Relaxed structures: Fm-3m Cu(111) on P42/m PdS(110)

11 cells of Cu(111) on 1 of PdS(110), with [2-31] along [001]; the film is strained by +2.4% and −2.9% in the plane and +0.3% along its normal. The learned potential PET-MAD placed the film on the substrate, for up to three pairs of terminations. DFT then relaxed up to 6 Å on each side of the interface, with the rest of the substrate held and the rest of the film rigid, and the same atoms of each slab alone.

The strained slab of Fm-3m Cu(111) alone (Cu66), relaxed in r2SCAN+rVV10:
66
Lattice="6.6154 0 0 0 9.1186 0 0 0 24" pbc="T T F"
Cu 6.13 0.63 6.893
Cu 3.725 1.459 6.892
Cu 1.319 2.288 6.892
Cu 5.528 3.117 6.893
Cu 3.123 3.946 6.892
Cu 0.718 4.775 6.892
Cu 4.928 5.604 6.892
Cu 2.522 6.433 6.893
Cu 0.116 7.262 6.892
Cu 4.326 8.091 6.892
Cu 1.921 8.92 6.893
Cu 3.372 0.039 8.927
Cu 0.966 0.869 8.927
Cu 5.175 1.698 8.928
Cu 2.77 2.527 8.927
Cu 0.364 3.355 8.927
Cu 4.574 4.185 8.928
Cu 2.168 5.013 8.927
Cu 6.378 5.842 8.927
Cu 3.972 6.671 8.927
Cu 1.567 7.501 8.928
Cu 5.777 8.329 8.927
Cu 4.826 0.286 10.97
Cu 2.421 1.115 10.969
Cu 0.015 1.945 10.97
Cu 4.224 2.774 10.97
Cu 1.819 3.602 10.97
Cu 6.028 4.431 10.97
Cu 3.623 5.261 10.97
Cu 1.217 6.089 10.97
Cu 5.427 6.918 10.97
Cu 3.022 7.747 10.97
Cu 0.616 8.577 10.97
Cu 6.273 0.532 13.021
Cu 3.868 1.361 13.021
Cu 1.462 2.19 13.021
Cu 5.672 3.019 13.021
Cu 3.266 3.847 13.021
Cu 0.861 4.676 13.021
Cu 5.071 5.505 13.021
Cu 2.665 6.334 13.021
Cu 0.259 7.163 13.021
Cu 4.469 7.992 13.021
Cu 2.064 8.821 13.021
Cu 1.094 0.774 15.054
Cu 5.303 1.603 15.054
Cu 2.898 2.432 15.054
Cu 0.492 3.26 15.054
Cu 4.702 4.09 15.054
Cu 2.296 4.918 15.054
Cu 6.506 5.747 15.054
Cu 4.101 6.576 15.054
Cu 1.695 7.405 15.054
Cu 5.905 8.234 15.054
Cu 3.499 9.063 15.054
Cu 4.936 0.194 17.081
Cu 2.53 1.023 17.081
Cu 0.125 1.852 17.081
Cu 4.334 2.681 17.081
Cu 1.929 3.51 17.081
Cu 6.139 4.339 17.081
Cu 3.733 5.168 17.081
Cu 1.327 5.997 17.081
Cu 5.537 6.826 17.081
Cu 3.132 7.655 17.081
Cu 0.726 8.484 17.081
